Relaxed surfaces of MoTiGa2MnRu3 (Cmme)

Miller indices refer to the conventional cell with roughly a = 8.5 Å, b = 8.4 Å, c = 6.0 Å. A slab's termination, or an adsorbate's site, needn't be the most stable one. Unless it was free, the lattice is the bulk crystal's, which may come from another functional.

A (010) slab (12 Ga, 6 Mn, 6 Mo, 18 Ru and 6 Ti atoms, net moment 6.9 μB), relaxed in PBEsol with the first 16 atoms held:
48
Lattice="6.0123 0 0 0 8.5259 0 0 0 25.2496" pbc="T T F"
Mo 0 0 11.57
Ga 3.006 0 11.57
Ru 1.498 2.131 11.57
Ru 4.514 2.131 11.57
Mo 0 4.263 11.57
Ga 3.006 4.263 11.57
Ru 1.498 6.394 11.57
Ru 4.514 6.394 11.57
Ru 1.506 0 13.68
Mn 4.56 0 13.68
Ga 0 2.131 13.68
Ti 3.006 2.131 13.68
Mn 1.453 4.263 13.68
Ru 4.506 4.263 13.68
Ga 0 6.394 13.68
Ti 3.006 6.394 13.68
Ga 3.003 0 7.166
Ga 3.009 4.263 7.166
Ru 1.564 2.118 7.429
Ru 4.448 2.145 7.429
Ru 1.564 6.408 7.429
Ru 4.448 6.381 7.429
Mo 0.139 0 7.522
Mo 5.873 4.263 7.522
Mn 1.438 0 9.437
Ru 4.495 0 9.439
Ti 3.006 2.131 9.447
Ru 1.518 4.263 9.439
Mn 4.574 4.263 9.437
Ti 3.006 6.394 9.447
Ga 0 2.131 9.459
Ga 0 6.394 9.459
Ga 3.063 0 15.747
Mo 5.907 0 15.714
Mo 0.105 4.263 15.714
Ga 2.949 4.263 15.747
Ru 1.498 2.081 15.829
Ru 4.514 2.182 15.829
Ru 4.514 6.344 15.829
Ru 1.498 6.445 15.829
Mn 1.437 0 17.754
Ru 4.583 0 17.823
Ru 1.43 4.263 17.823
Mn 4.576 4.263 17.754
Ti 3.006 2.131 17.864
Ti 3.006 6.394 17.864
Ga 0 2.131 18.115
Ga 0 6.394 18.115

A (111) slab (12 Ga, 6 Mn, 6 Mo, 18 Ru and 6 Ti atoms, net moment 7.6 μB), relaxed in PBEsol with the first 16 atoms held:
48
Lattice="5.9983 0 0 0.061 8.4926 0 0 0 25.3546" pbc="T T F"
Ru 1.454 0.019 11.635
Mo 2.969 2.138 11.632
Ga 5.968 2.138 11.632
Mn 1.484 4.226 11.596
Ru 4.483 4.258 11.629
Ti 2.999 6.385 11.632
Ga 5.998 6.385 11.632
Mn 4.453 0.051 11.667
Ga 2.938 0.02 13.755
Mo 5.937 0.02 13.755
Ru 1.454 2.14 13.752
Ru 4.453 2.146 13.757
Ga 2.969 4.267 13.755
Ti 5.968 4.267 13.755
Ru 1.484 6.387 13.753
Ru 4.483 6.393 13.758
Ga 6.016 6.368 7.117
Ga 5.988 2.136 7.215
Ti 3.011 2.118 7.419
Mo 3.053 6.382 7.436
Ru 1.46 4.262 7.454
Mn 4.519 4.314 7.516
Mn 1.515 8.439 7.495
Ru 4.605 8.488 7.464
Ru 1.485 2.095 9.463
Ru 4.493 2.176 9.474
Ga 2.96 4.254 9.546
Ru 1.514 6.418 9.466
Ru 4.525 6.355 9.48
Ga 3.028 0.02 9.555
Ti 5.911 0.014 9.564
Mo 0.095 4.265 9.577
Ru 4.42 0.022 15.891
Ga 5.94 2.131 15.873
Ti 2.938 2.151 15.866
Ru 1.458 4.27 15.901
Mn 4.449 4.289 15.933
Mo 2.957 6.4 15.931
Ga 5.966 6.402 15.863
Mn 1.478 8.491 15.857
Mo 5.819 4.229 17.819
Ti 5.93 0.084 17.925
Ru 1.507 2.137 17.885
Ru 4.332 2.168 17.898
Ru 1.483 6.419 17.906
Ru 4.428 6.378 17.922
Ga 2.903 0.008 18.161
Ga 2.922 4.299 18.247

A (100) slab (12 Ga, 6 Mn, 6 Mo, 18 Ru and 6 Ti atoms, net moment 7.9 μB), relaxed in PBEsol with the first 16 atoms held:
48
Lattice="6.0123 0 0 0 8.4397 0 0 0 25.3574" pbc="T T F"
Mo 0 0 11.613
Ga 3.006 0 11.613
Mn 1.453 2.11 11.613
Ru 4.506 2.11 11.613
Mo 0 4.22 11.613
Ga 3.006 4.22 11.613
Ru 1.506 6.33 11.613
Mn 4.56 6.33 11.613
Ru 1.498 0 13.744
Ru 4.514 0 13.744
Ga 0 2.11 13.744
Ti 3.006 2.11 13.744
Ru 1.498 4.22 13.744
Ru 4.514 4.22 13.744
Ga 0 6.33 13.744
Ti 3.006 6.33 13.744
Ga 3.006 0 7.131
Ga 3.006 4.22 7.131
Mo 0 0 7.409
Ru 1.539 2.11 7.411
Mn 4.534 2.11 7.444
Mo 0 4.22 7.409
Mn 1.478 6.33 7.444
Ru 4.473 6.33 7.411
Ru 4.502 0.026 9.441
Ru 1.51 4.246 9.441
Ru 4.502 4.193 9.441
Ru 1.51 8.413 9.441
Ga 0.045 2.11 9.524
Ti 2.951 2.11 9.532
Ti 3.062 6.33 9.532
Ga 5.968 6.33 9.524
Mo 0 0 15.895
Ga 3.006 0 15.863
Ru 1.507 2.11 15.895
Mn 4.572 2.11 15.914
Mo 0 4.22 15.895
Ga 3.006 4.22 15.863
Mn 1.441 6.33 15.914
Ru 4.505 6.33 15.895
Ru 4.562 0.035 17.894
Ti 3.017 2.11 17.937
Ru 4.562 4.185 17.894
Ru 1.45 4.255 17.894
Ti 2.995 6.33 17.937
Ru 1.45 8.405 17.894
Ga 0.029 2.11 18.249
Ga 5.983 6.33 18.249

A (001) slab (8 Ga, 4 Mn, 4 Mo, 12 Ru and 4 Ti atoms, net moment 6 μB), relaxed in PBEsol with the first 16 atoms held:
32
Lattice="5.9983 0 0 -0.061 5.998 0 0 0 25.2247" pbc="T T F"
Mn 1.484 1.5 10.309
Ru 4.483 1.5 10.355
Ru 1.454 4.499 10.355
Ru 4.453 4.499 10.362
Ga 0 0 11.862
Ti 2.999 0 11.862
Ti -0.031 2.999 11.862
Ga 2.969 2.999 11.862
Ru 1.484 1.5 13.362
Ru 4.483 1.5 13.37
Ru 1.454 4.499 13.37
Mn 4.453 4.499 13.416
Mo 0 0 14.869
Ga 2.999 0 14.869
Ga -0.031 2.999 14.869
Mo 2.969 2.999 14.869
Mn 4.453 4.499 7.163
Ru 1.484 1.5 7.536
Ru 4.483 1.5 7.465
Ru 1.454 4.499 7.465
Mo 0.017 0.017 8.804
Mo 2.952 2.982 8.804
Ga 5.927 3.039 8.845
Ga 2.979 5.958 8.845
Mn 1.484 1.5 16.367
Ru 4.483 1.5 16.419
Ru 1.454 4.499 16.419
Ru 4.453 4.499 16.45
Ti 2.919 0.079 17.779
Ti 0.05 2.92 17.779
Ga 0.031 0.032 17.851
Ga 2.937 2.967 17.851
